Relaxed point defects in SbAsSe3 (Pnma)

Each is one defect in a periodic cell, named by the atoms that it adds and removes. Nearby atoms may have rearranged, and its site needn't be the most stable one. Unless it was free, the lattice is the bulk crystal's, which may come from another functional.

One Se vacancy (As12Sb12Se35), relaxed in HSE06+D3(BJ):
59
Lattice="-9.3782 -3.8144 0 -9.3782 -15.2577 0 0 -3.8144 13.4934" pbc="T T T"
Se -10.878 -8.675 0.331
Se -10.948 -12.29 0.403
Se -1.484 -0.958 0.437
As -6.091 -4.806 0.746
As -15.39 -16.258 0.844
As -6.457 -9.073 0.828
Se -4.667 -6.579 1.587
Se -4.642 -2.847 1.601
Se -14.075 -14.353 1.682
Sb -8.765 -10.438 1.84
Sb -9.26 -6.65 1.795
Sb -9.17 -14.282 1.875
Se -7.376 -12.441 2.943
Se -7.556 -4.769 2.85
Se -7.404 -8.496 2.988
Se -12.163 -16.186 3.844
Se -12.192 -12.388 3.832
Se -2.766 -4.738 3.854
Sb -4.409 -6.655 4.824
Sb -13.801 -18.101 4.882
Sb -13.829 -14.284 4.913
Se -9.323 -14.267 5.113
Se -9.33 -10.482 5.135
Se -9.329 -6.658 5.114
As -10.766 -16.2 5.994
As -10.764 -12.392 6.01
As -10.772 -8.551 6.017
Se -6.271 -4.751 6.345
Se -15.634 -16.221 6.396
Se -6.24 -8.586 6.357
Se -12.473 -18.097 7.125
Se -12.491 -14.306 7.141
Se -3.143 -6.657 7.108
As -8.023 -10.466 7.45
As -7.972 -14.294 7.464
As -8.019 -6.662 7.489
Se -9.438 -12.394 8.345
Se -9.425 -16.237 8.372
Se -9.428 -8.578 8.392
Sb -4.951 -8.578 8.628
Sb -4.963 -4.763 8.606
Sb -14.351 -16.199 8.696
Se -6.585 -6.667 9.639
Se -15.987 -18.124 9.651
Se -6.588 -10.478 9.674
Se -11.401 -14.307 10.517
Se -11.16 -18.075 10.646
Se -11.178 -10.504 10.596
Sb -9.731 -12.486 11.474
Sb -9.741 -16.092 11.586
Se -13.991 -20.038 11.79
Sb -9.38 -8.587 11.773
Se -14.141 -16.286 11.861
Se -4.741 -8.545 11.85
As -12.667 -18.05 12.669
As -3.264 -6.717 12.674
As -12.782 -14.318 12.885
Se -17.263 -21.868 13.092
Se -7.84 -10.545 13.102
